Relaxed structures: Pnma BaH2(001) on Fd-3m Ge(100)

3 cells of BaH2(001) on 5 of Ge(100), with [010] along [011]; the film is strained by −1.2% and −3.1% in the plane and +1.3% along its normal. The learned potential PET-MAD placed the film on the substrate, for up to three pairs of terminations. DFT then relaxed up to 6 Å on each side of the interface, with the rest of the substrate held and the rest of the film rigid, and the same atoms of each slab alone.

The interface (30 Ba, 80 Ge and 70 H atoms), relaxed in r2SCAN+rVV10:
180
Lattice="4.0008 0 0 0 20.004 0 0 0 56" pbc="T T F"
H 1.194 2.016 7.07
H 2.812 2.007 7.075
H 1.194 6.016 7.07
H 2.812 6.008 7.075
H 1.194 10.017 7.07
H 2.812 10.009 7.075
H 1.194 14.018 7.07
H 2.812 14.01 7.075
H 1.194 18.019 7.07
H 2.812 18.011 7.075
Ge 0.005 2.009 8.014
Ge 0.005 6.01 8.014
Ge 0.005 10.011 8.014
Ge 0.005 14.011 8.014
Ge 0.005 18.012 8.014
Ge 0.003 0.008 9.392
Ge 0.003 4.009 9.392
Ge 0.003 8.01 9.392
Ge 0.003 12.011 9.392
Ge 0.003 16.012 9.392
Ge 2.004 0.005 10.801
Ge 2.004 4.005 10.801
Ge 2.004 8.006 10.801
Ge 2.004 12.007 10.801
Ge 2.004 16.008 10.801
Ge 2.001 2.005 12.222
Ge 2.001 6.005 12.222
Ge 2.001 10.006 12.222
Ge 2.001 14.007 12.222
Ge 2.001 18.008 12.222
Ge 0 2 13.638
Ge 0 6.001 13.638
Ge 0 10.002 13.638
Ge 0 14.003 13.638
Ge 0 18.004 13.638
Ge 0 0 15.053
Ge 0 4.001 15.053
Ge 0 8.002 15.053
Ge 0 12.002 15.053
Ge 0 16.003 15.053
Ge 2 0 16.467
Ge 2 4.001 16.467
Ge 2 8.002 16.467
Ge 2 12.002 16.467
Ge 2 16.003 16.467
Ge 2 2 17.882
Ge 2 6.001 17.882
Ge 2 10.002 17.882
Ge 2 14.003 17.882
Ge 2 18.004 17.882
Ge 0 2 19.296
Ge 0 6.001 19.296
Ge 0 10.002 19.296
Ge 0 14.003 19.296
Ge 0 18.004 19.296
Ge 0 0 20.711
Ge 0 4.001 20.711
Ge 0 8.002 20.711
Ge 0 12.002 20.711
Ge 0 16.003 20.711
Ge 2 0 22.125
Ge 2 4.001 22.125
Ge 2 8.002 22.125
Ge 2 12.002 22.125
Ge 2 16.003 22.125
Ge 2 2 23.54
Ge 2 6.001 23.54
Ge 2 10.002 23.54
Ge 2 14.003 23.54
Ge 2 18.004 23.54
Ge 0.002 1.989 24.94
Ge 3.999 5.994 24.973
Ge 0.002 10.017 24.962
Ge 0.003 13.994 24.962
Ge 4 18.036 24.953
Ge 0.034 16.027 26.325
Ge 0.009 0.007 26.4
Ge 0.006 3.968 26.359
Ge 3.996 8.011 26.377
Ge 0.001 11.998 26.407
Ge 2.04 16.05 27.723
Ge 2.01 0.029 27.841
Ge 2.007 3.907 27.765
Ge 2.001 7.976 27.805
Ge 2.004 12.044 27.831
Ge 1.998 5.875 29.135
H 0.258 14.151 29.218
Ge 1.88 14.15 29.221
Ge 1.995 17.953 29.211
Ge 1.891 9.992 29.278
H 0.259 1.978 29.372
Ge 1.878 2.031 29.357
H 0.27 10.003 29.41
Ba 3.955 12.399 31.129
Ba 3.986 7.516 31.173
Ba 3.976 19.918 31.161
H 3.97 17.365 31.474
H 0 4.968 31.925
H 3.998 9.99 31.91
H 1.988 7.26 32.629
H 1.98 19.288 32.595
H 1.965 12.354 32.665
Ba 1.973 16.623 32.843
Ba 2.002 3.704 32.882
H 3.991 1.579 33.31
H 3.972 14.565 33.319
Ba 1.991 9.881 33.447
H 3.988 8.228 34.048
H 3.978 18.148 34.557
H 3.979 4.786 34.693
H 3.98 11.46 34.703
Ba 1.979 0.096 35.074
Ba 1.976 13.391 35.101
Ba 1.979 6.712 35.228
H 1.98 2.726 35.384
H 1.977 15.98 35.418
H 1.978 9.212 35.777
H 3.98 0.706 36.65
H 3.98 7.374 36.65
H 3.98 14.042 36.65
Ba 3.978 3.277 37.026
Ba 3.978 9.945 37.026
Ba 3.978 16.613 37.026
H 1.98 5.23 37.523
H 1.98 11.898 37.523
H 1.98 18.566 37.523
H 1.979 1.896 38.628
H 1.979 8.564 38.628
H 1.979 15.232 38.628
Ba 3.979 6.612 39.126
Ba 3.979 13.28 39.126
Ba 3.979 19.948 39.126
H 3.98 4.038 39.503
H 3.98 10.706 39.503
H 3.98 17.374 39.503
H 1.978 5.952 40.611
H 1.978 12.62 40.611
H 1.978 19.288 40.611
Ba 1.98 3.381 40.989
Ba 1.98 10.049 40.989
Ba 1.98 16.717 40.989
H 3.977 1.428 41.487
H 3.977 8.096 41.487
H 3.977 14.764 41.487
H 3.978 4.762 42.595
H 3.978 11.43 42.595
H 3.978 18.098 42.595
Ba 1.98 0.046 43.094
Ba 1.98 6.714 43.094
Ba 1.98 13.382 43.094
H 1.978 2.62 43.471
H 1.978 9.288 43.471
H 1.978 15.956 43.471
H 3.98 0.696 44.563
H 3.98 7.364 44.563
H 3.98 14.032 44.563
Ba 3.979 3.278 44.941
Ba 3.979 9.946 44.941
Ba 3.979 16.614 44.941
H 1.978 5.226 45.425
H 1.978 11.894 45.425
H 1.978 18.562 45.425
H 1.976 1.932 46.525
H 1.976 8.6 46.525
H 1.976 15.268 46.525
Ba 3.982 6.62 47.07
Ba 3.982 13.288 47.07
Ba 3.982 19.956 47.07
H 3.981 4.047 47.41
H 3.981 10.715 47.41
H 3.981 17.383 47.41
H 1.981 5.837 48.574
H 1.981 12.505 48.574
H 1.981 19.173 48.574
Ba 1.985 3.302 48.829
Ba 1.985 9.97 48.829
Ba 1.985 16.638 48.829
H 3.993 1.8 48.998
H 3.993 8.468 48.998
H 3.993 15.136 48.998

The strained slab of Pnma BaH2(001) alone (30 Ba and 60 H atoms), relaxed in r2SCAN+rVV10:
90
Lattice="4.0008 0 0 0 20.004 0 0 0 32" pbc="T T F"
H 1.973 1.522 6.987
H 1.973 8.189 6.987
H 1.973 14.858 6.986
Ba 3.973 0.002 7.243
Ba 3.973 6.668 7.244
Ba 3.973 13.337 7.243
H 3.973 4.108 7.397
H 3.973 10.777 7.397
H 3.973 17.446 7.397
H 1.973 5.928 8.64
H 1.973 12.597 8.639
H 1.973 19.265 8.639
Ba 1.972 3.337 8.938
Ba 1.972 10.005 8.938
Ba 1.972 16.674 8.938
H 3.973 1.375 9.526
H 3.973 8.043 9.526
H 3.973 14.711 9.525
H 3.972 4.751 10.568
H 3.972 11.42 10.568
H 3.972 18.087 10.568
Ba 1.972 0.015 11.104
Ba 1.972 6.684 11.104
Ba 1.971 13.352 11.104
H 1.97 2.617 11.448
H 1.97 9.285 11.447
H 1.97 15.953 11.447
H 3.972 0.677 12.581
H 3.972 7.346 12.581
H 3.972 14.014 12.581
Ba 3.97 3.249 12.957
Ba 3.97 9.917 12.957
Ba 3.97 16.585 12.957
H 1.972 5.202 13.454
H 1.972 11.87 13.454
H 1.972 18.538 13.454
H 1.972 1.868 14.559
H 1.972 8.536 14.559
H 1.972 15.204 14.559
Ba 3.971 6.583 15.056
Ba 3.971 13.251 15.056
Ba 3.971 19.919 15.056
H 3.972 4.01 15.434
H 3.972 10.678 15.434
H 3.972 17.346 15.434
H 1.97 5.924 16.542
H 1.97 12.592 16.542
H 1.97 19.26 16.542
Ba 1.972 3.352 16.92
Ba 1.972 10.02 16.92
Ba 1.972 16.688 16.92
H 3.97 1.399 17.418
H 3.97 8.067 17.418
H 3.97 14.735 17.418
H 3.971 4.734 18.526
H 3.971 11.402 18.526
H 3.971 18.07 18.526
Ba 1.972 0.018 19.024
Ba 1.972 6.686 19.024
Ba 1.972 13.354 19.024
H 1.97 2.591 19.402
H 1.97 9.259 19.402
H 1.97 15.927 19.402
H 3.972 0.668 20.494
H 3.972 7.336 20.494
H 3.972 14.004 20.494
Ba 3.972 3.249 20.872
Ba 3.972 9.917 20.872
Ba 3.972 16.585 20.872
H 1.97 5.197 21.356
H 1.97 11.865 21.356
H 1.97 18.533 21.356
H 1.969 1.903 22.456
H 1.969 8.571 22.456
H 1.969 15.239 22.456
Ba 3.974 6.592 23.001
Ba 3.974 13.26 23.001
Ba 3.974 19.928 23.001
H 3.973 4.019 23.341
H 3.973 10.687 23.341
H 3.973 17.355 23.341
H 1.973 5.808 24.505
H 1.973 12.476 24.505
H 1.973 19.144 24.505
Ba 1.977 3.273 24.76
Ba 1.977 9.941 24.76
Ba 1.977 16.609 24.76
H 3.985 1.772 24.929
H 3.985 8.44 24.929
H 3.985 15.108 24.929
